Relaxed point defects in Ba3Mo2O6N2 (R-3m)

Each is one defect in a periodic cell, named by the atoms that it adds and removes. Nearby atoms may have rearranged, and its site needn't be the most stable one. Unless it was free, the lattice is the bulk crystal's, which may come from another functional.

O in place of one N atom (Ba33Mo22N21O67, charge +1), relaxed in r2SCAN:
143
Lattice="-11.9793 3.4581 -7.1406 2.9948 -12.1035 -7.1406 -2.9948 -1.7291 14.2813" pbc="T T T"
O -8.986 -6.915 -12.12
Ba -8.984 -8.643 -10.015
O -6.014 -8.632 -9.345
O -7.493 -6.075 -9.347
O -8.982 -3.486 -9.301
Mo -8.983 -5.223 -8.726
O -8.984 -8.635 -7.381
N -3.029 -8.624 -7.291
N -5.989 -3.485 -7.29
Ba -5.883 -6.851 -7.194
Ba -8.987 -1.719 -7.154
N -0.018 -10.366 -7.021
N -6.085 -10.311 -7.002
N -8.98 -5.293 -7.004
Mo -8.985 -8.643 -5.631
Mo -3.012 -8.635 -5.57
Mo -5.994 -3.471 -5.568
Mo -8.984 1.729 -5.572
O -3.018 -10.362 -4.97
O -10.419 -7.805 -5.015
O -7.542 -7.822 -5.014
O -4.512 -7.782 -4.963
O -1.516 -7.773 -4.972
O -6.01 -5.198 -4.964
O -10.477 -2.616 -4.97
O -7.49 -2.607 -4.97
O -4.497 -2.611 -4.97
O -8.987 0.007 -4.962
O -10.478 2.599 -4.978
Ba -0.007 -10.367 -4.351
Ba -11.977 -0.008 -4.351
Ba -5.941 -10.399 -4.33
Ba -2.986 -5.181 -4.342
Ba -8.989 -5.131 -4.331
Ba -5.998 0.007 -4.335
Ba -5.986 -6.907 -2.818
Ba 0.003 -6.915 -2.83
Ba -8.982 -1.707 -2.822
Ba -3.013 -1.736 -2.824
O 0.03 -12.096 -2.202
O -10.48 -9.503 -2.249
O -7.496 -9.514 -2.248
O -4.499 -9.498 -2.191
O -1.51 -9.502 -2.231
O 1.505 -9.534 -2.203
O -8.977 -6.922 -2.248
O -3.009 -6.914 -2.2
O -10.489 -4.335 -2.189
O -7.489 -4.316 -2.191
O -4.503 -4.317 -2.198
O -1.494 -4.326 -2.204
O -11.977 -1.746 -2.227
O -5.996 -1.727 -2.198
O -10.501 0.886 -2.202
O -7.517 0.881 -2.158
O -4.503 0.871 -2.202
Mo -8.984 -8.645 -1.637
Mo -2.998 -8.641 -1.606
Mo -11.98 -3.464 -1.601
Mo -5.995 -3.452 -1.591
Mo 0.001 -3.464 -1.602
Mo -9.018 1.754 -1.583
N 0.005 -6.952 -0.151
N -11.983 -6.905 -0.153
N -5.985 -6.912 -0.152
N -9.014 -1.706 -0.145
N -3.002 -1.729 -0.149
Ba -5.998 -10.369 -0.017
Ba -0.104 -10.311 -0.05
Ba -8.983 -5.195 -0.016
Ba -2.993 -5.183 -0.012
Ba -11.976 -0.124 -0.048
Ba -5.981 -0.002 -0.009
N -2.96 -8.659 0.115
N -8.986 -8.645 0.084
N 0.001 -3.473 0.118
N -11.985 -3.422 0.121
N -5.996 -3.447 0.129
Mo -2.982 -12.1 1.572
Mo -11.985 -6.915 1.568
Mo -5.988 -6.91 1.57
Mo 0.004 -6.933 1.57
Mo -8.997 -1.719 1.576
Mo -2.992 -1.726 1.572
O -11.989 1.797 2.119
O -7.492 -11.239 2.173
O -4.479 -11.235 2.164
O -1.479 -11.249 2.176
O 0.013 -8.659 2.177
O -5.989 -8.637 2.169
O -10.49 -6.055 2.173
O -4.492 -6.053 2.173
O -1.489 -6.067 2.168
O -7.484 -6.049 2.17
O -2.99 -3.451 2.178
O -9 -3.448 2.167
O -7.499 -0.857 2.175
O -4.484 -0.863 2.181
O -1.493 -0.863 2.163
O -13.472 -0.846 2.175
O -10.483 -0.842 2.182
Ba -8.979 -8.638 2.776
Ba -3.001 -8.639 2.8
Ba -11.979 -3.478 2.808
Ba -5.979 -3.451 2.808
Ba -5.994 -10.378 4.307
Ba -0.011 -10.374 4.321
Ba -8.99 -5.186 4.307
Ba -2.993 -5.18 4.31
Ba -11.979 -0.009 4.321
Ba -5.975 -0.012 4.317
O -1.508 -12.964 4.943
O -2.998 -10.378 4.934
O -7.472 -7.766 4.908
O -4.483 -7.769 4.941
O -1.49 -7.795 4.945
O -5.97 -5.18 4.941
O -13.477 -2.595 4.934
O -10.478 -2.592 4.941
O -7.485 -2.594 4.941
O -1.475 -2.578 4.941
O -4.465 -2.572 4.984
O -8.979 -0.007 4.95
Mo -3.005 -12.102 5.539
Mo -5.982 -6.909 5.528
Mo -8.98 -1.734 5.546
Mo -2.958 -1.71 5.558
N -2.97 -5.17 6.991
N -11.972 -0.006 6.988
N -5.96 0.01 6.992
Ba -2.998 -8.649 7.128
Ba -5.999 -3.463 7.129
N -6.012 -6.926 7.251
N -8.976 -1.743 7.267
N -2.896 -1.672 7.28
Mo -2.981 -5.178 8.712
O -1.496 -9.509 9.318
O -2.99 -6.905 9.308
O -4.478 -4.315 9.311
O -5.981 -1.724 9.312
Ba -3.044 -1.76 9.949
O -2.989 -3.466 12.083
Ba -2.991 -1.726 14.252

N in place of one O atom (Ba33Mo22N23O65, charge -1), loosely relaxed in r2SCAN:
143
Lattice="-11.9793 3.4581 -7.1406 2.9948 -12.1035 -7.1406 -2.9948 -1.7291 14.2813" pbc="T T T"
O -9.014 -6.952 -12.069
Ba -8.988 -8.637 -9.957
O -5.99 -8.647 -9.332
O -7.486 -6.055 -9.304
O -10.481 -0.864 -9.33
O -8.955 -3.457 -9.246
Mo -8.975 -5.193 -8.684
N -8.981 -8.655 -7.272
N -3.035 -8.664 -7.283
N -5.985 -3.456 -7.27
Ba -5.986 -6.917 -7.138
Ba -8.974 -1.718 -7.131
N -5.999 -10.371 -7.005
N -0.069 -10.42 -7.02
N -8.949 -5.208 -6.962
Mo -8.981 -8.651 -5.551
Mo -3.014 -8.653 -5.562
Mo -5.986 -3.463 -5.551
Mo -8.977 1.728 -5.557
O -3.015 -10.375 -4.953
O -1.528 -7.773 -4.969
O -10.475 -2.595 -4.951
O -4.493 -2.596 -4.95
O -10.476 2.583 -4.958
O -10.476 -7.793 -4.949
O -7.485 -7.79 -4.948
O -4.502 -7.788 -4.946
N 1.555 -7.811 -4.883
O -5.988 -5.188 -4.949
O -7.476 -2.592 -4.945
O -8.977 0.006 -4.947
Ba -5.987 -10.379 -4.324
Ba 0.088 -10.315 -4.336
Ba -8.987 -5.196 -4.304
Ba -2.981 -5.199 -4.336
Ba -11.979 0.016 -4.327
Ba -5.996 -0.005 -4.331
Ba -5.986 -6.917 -2.811
Ba -0.001 -6.916 -2.824
Ba -8.978 -1.727 -2.81
Ba -2.993 -1.74 -2.816
O 0.002 -12.109 -2.191
O -10.477 -9.515 -2.184
O -7.483 -9.512 -2.187
O -4.487 -9.51 -2.181
O -1.501 -9.51 -2.185
O -8.977 -6.928 -2.181
O -3 -6.922 -2.182
O -10.47 -4.295 -2.178
O -7.479 -4.33 -2.176
O -4.494 -4.329 -2.19
O -1.499 -4.313 -2.187
O -11.969 -1.712 -2.212
O -5.991 -1.74 -2.186
O -4.507 0.847 -2.218
O -10.478 0.868 -2.188
O -7.495 0.863 -2.189
O 1.506 -9.529 -2.104
Mo -8.981 -8.656 -1.586
Mo -2.993 -8.647 -1.58
Mo -5.984 -3.464 -1.581
Mo 0.003 -3.463 -1.584
Mo -11.971 -3.43 -1.591
Mo -8.986 1.731 -1.586
N -12.095 -6.848 -0.167
N -5.979 -6.93 -0.135
N 0.012 -6.924 -0.129
N -8.973 -1.717 -0.135
N -3.003 -1.748 -0.138
Ba -5.99 -10.379 -0.001
Ba -0.006 -10.387 0.016
Ba -9.02 -5.204 0.023
Ba -2.994 -5.188 0
Ba -11.976 -0.008 0.003
Ba -5.983 0.007 -0.002
N -8.978 -8.661 0.135
N -2.989 -8.648 0.142
N -5.973 -3.463 0.14
N 0.007 -3.476 0.137
N -11.974 -3.379 0.127
Mo -3.001 -12.106 1.583
Mo -11.988 -6.912 1.598
Mo -5.981 -6.926 1.587
Mo 0.008 -6.916 1.591
Mo -8.977 -1.719 1.587
Mo -3.004 -1.742 1.584
O -7.484 -11.242 2.185
O -4.497 -11.244 2.181
O -1.509 -11.249 2.194
O -5.984 -8.65 2.187
O 0.001 -8.641 2.196
O -7.469 -6.053 2.187
O -4.485 -6.065 2.186
O -1.49 -6.051 2.184
O -10.461 -6.017 2.215
O -3.003 -3.467 2.188
O -8.958 -3.443 2.19
O -7.483 -0.857 2.19
O -4.502 -0.889 2.182
O -1.499 -0.9 2.186
O -13.485 -0.845 2.189
O -10.462 -0.842 2.187
O -11.977 1.727 2.194
Ba -2.991 -8.651 2.827
Ba -9.027 -8.623 2.809
Ba -11.981 -3.561 2.807
Ba -5.993 -3.459 2.816
Ba -5.999 -10.364 4.327
Ba -8.991 -5.192 4.325
Ba -2.999 -5.194 4.328
Ba -11.976 -0.033 4.319
Ba -5.96 0.01 4.315
Ba -0.005 -10.376 4.365
O -3.019 -10.399 4.943
O -7.482 -7.784 4.944
O -1.491 -7.747 4.947
O -5.977 -5.193 4.948
O -10.471 -2.588 4.949
O -1.521 -12.996 4.954
O -4.496 -7.783 4.971
O -7.483 -2.596 4.955
O -4.49 -2.587 4.957
O -1.501 -2.593 4.959
O -8.978 -0.003 4.954
Mo -3.019 -12.126 5.543
Mo -5.993 -6.917 5.558
Mo -8.976 -1.729 5.552
Mo -2.994 -1.728 5.558
N -2.994 -5.141 6.999
N -11.966 -0.009 7.003
N -5.988 0.004 7.001
Ba -5.988 -3.467 7.138
Ba -0.008 -13.794 7.159
Ba -2.852 -8.729 7.173
N -6.029 -6.896 7.279
N -8.978 -1.73 7.274
N -2.996 -1.715 7.28
Mo -2.996 -5.165 8.721
O -3.022 -6.891 9.313
O -4.492 -4.307 9.33
O -6 -1.73 9.319
Ba -2.992 -1.725 9.962
O -2.985 -3.465 12.102
